Relaxed crystal structures

TlInI2 (R-3m), relaxed in r2SCAN+rVV10:
{"group": "R-3m", "cell": {"a": 4.904, "c": 23.981}, "sites": [["Tl", "3a", 0, 0, 0], ["In", "3b", 0, 0, 0.5], ["I", "6c", 0, 0, 0.249]]}

CsTlI2 (P4/mmm), relaxed in r2SCAN+rVV10:
{"group": "P4/mmm", "cell": {"a": 4.357, "c": 8.765}, "sites": [["Tl", "1a", 0, 0, 0], ["Cs", "1b", 0, 0, 0.5], ["I", "2h", 0.5, 0.5, 0.2328]]}

RbTlI2 (P4/mmm), relaxed in r2SCAN+rVV10:
{"group": "P4/mmm", "cell": {"a": 6.037, "c": 4.287}, "sites": [["Tl", "1a", 0, 0, 0], ["Rb", "1c", 0.5, 0.5, 0], ["I", "2e", 0, 0.5, 0.5]]}

KTlI2 (P4/mmm), relaxed in r2SCAN+rVV10:
{"group": "P4/mmm", "cell": {"a": 5.949, "c": 4.22}, "sites": [["K", "1a", 0, 0, 0], ["Tl", "1c", 0.5, 0.5, 0], ["I", "2e", 0, 0.5, 0.5]]}

TlInI2 (Amm2), relaxed in r2SCAN+rVV10:
{"group": "Amm2", "cell": {"a": 4.914, "b": 4.746, "c": 12.866}, "sites": [["Tl", "2a", 0, 0, 0.394], ["I", "2a", 0, 0, 0.1273], ["In", "2b", 0.5, 0, 0.598], ["I", "2b", 0.5, 0, 0.8396]]}

KTlBr2 (P4/mmm), relaxed in LDA:
{"group": "P4/mmm", "cell": {"a": 5.407, "c": 3.845}, "sites": [["Tl", "1a", 0, 0, 0], ["K", "1c", 0.5, 0.5, 0], ["Br", "2e", 0, 0.5, 0.5]]}

NaTlI2 (I4/mcm), relaxed in LDA:
{"group": "I4/mcm", "cell": {"a": 8.125, "c": 7.833}, "sites": [["Tl", "4a", 0, 0, 0.25], ["Na", "4b", 0, 0.5, 0.25], ["I", "8h", 0.2014, 0.7014, 0]]}

LiTlI2 (I4/mcm), relaxed in LDA:
{"group": "I4/mcm", "cell": {"a": 8.128, "c": 7.25}, "sites": [["Tl", "4a", 0, 0, 0.25], ["Li", "4b", 0, 0.5, 0.25], ["I", "8h", 0.1776, 0.6776, 0]]}

LiTlI2 (I4/mcm), relaxed in r2SCAN+rVV10:
{"group": "I4/mcm", "cell": {"a": 8.397, "c": 7.472}, "sites": [["Tl", "4a", 0, 0, 0.25], ["Li", "4b", 0, 0.5, 0.25], ["I", "8h", 0.175, 0.675, 0]]}
